Relaxed surfaces of NbSe2 (R3m)

Miller indices refer to the conventional cell with roughly a = 3.5 Å, c = 18.9 Å. A slab's termination, or an adsorbate's site, needn't be the most stable one. Unless it was free, the lattice is the bulk crystal's, which may come from another functional.

A (0001) slab with N added as an adsorbate (NNb6Se12, net moment 2.7 μB), relaxed in r2SCAN with the first 9 atoms held:
19
Lattice="0 6.0154 0 -5.2095 3.0077 0 0 0 24.5721" pbc="T T F"
Se -3.473 2.005 6.128
Se 0 2.005 6.128
Se -1.737 5.013 6.128
Nb -1.737 1.003 7.804
Nb -3.473 4.01 7.804
Nb 0 4.01 7.804
Se -3.473 2.005 9.472
Se 0 2.005 9.472
Se -1.737 5.013 9.472
Se -0.015 0.008 12.869
Se -1.702 3.015 12.868
Se -3.462 5.982 12.868
Nb -3.461 1.998 14.48
Nb -5.198 5.007 14.549
Nb -1.726 5.006 14.549
Se -0.055 0.032 16.302
Se -1.659 3.038 16.308
Se -3.46 5.933 16.308
N -3.458 1.997 16.552

A (0001) slab with N added as an adsorbate (NNb6Se12, net moment 2.8 μB), relaxed in r2SCAN with the first 9 atoms held:
19
Lattice="0 6.0154 0 -5.2095 3.0077 0 0 0 24.5721" pbc="T T F"
Se -3.473 2.005 6.128
Se 0 2.005 6.128
Se -1.737 5.013 6.128
Nb -1.737 1.003 7.804
Nb -3.473 4.01 7.804
Nb 0 4.01 7.804
Se -3.473 2.005 9.472
Se 0 2.005 9.472
Se -1.737 5.013 9.472
Se -5.083 2.935 12.791
Se -1.737 3.154 12.791
Se -3.6 5.942 12.791
N -1.737 1.003 14.537
Nb -3.473 2.005 14.528
Nb 0 2.005 14.528
Nb -1.737 5.013 14.528
Se -5.077 2.931 16.268
Se -1.737 3.161 16.268
Se -3.605 5.939 16.268

A (0001) slab with N added as an adsorbate (NNb3Se6), relaxed in RPBE with the first 6 atoms held:
10
Lattice="0 6.0154 0 -5.2095 3.0077 0 0 0 18.1378" pbc="T T F"
Se 0 0 6.126
Se -1.737 3.008 6.126
Se -3.473 6.015 6.126
Nb -3.473 2.005 7.818
Nb 0 2.005 7.818
Nb -1.737 5.013 7.818
N -1.737 1.003 8.003
Se -5.065 2.924 9.59
Se -1.737 3.175 9.59
Se -3.618 5.932 9.59

A (0001) slab with Cl added as an adsorbate (ClNb6Se12, net moment 4.4 μB), relaxed in r2SCAN with the first 9 atoms held:
19
Lattice="0 6.0154 0 -5.2095 3.0077 0 0 0 24.5721" pbc="T T F"
Se -3.473 2.005 6.128
Se 0 2.005 6.128
Se -1.737 5.013 6.128
Nb -1.737 1.003 7.804
Nb -3.473 4.01 7.804
Nb 0 4.01 7.804
Se -3.473 2.005 9.472
Se 0 2.005 9.472
Se -1.737 5.013 9.472
Se -3.471 5.979 12.702
Se -0.002 5.979 12.702
Se -1.737 2.977 12.909
Nb -5.09 4.908 14.404
Nb -1.737 5.12 14.411
Nb -3.593 7.915 14.404
Se -1.737 2.972 15.845
Se -3.477 5.982 16.122
Se -5.205 8.989 16.122
Cl -1.737 2.975 18.05
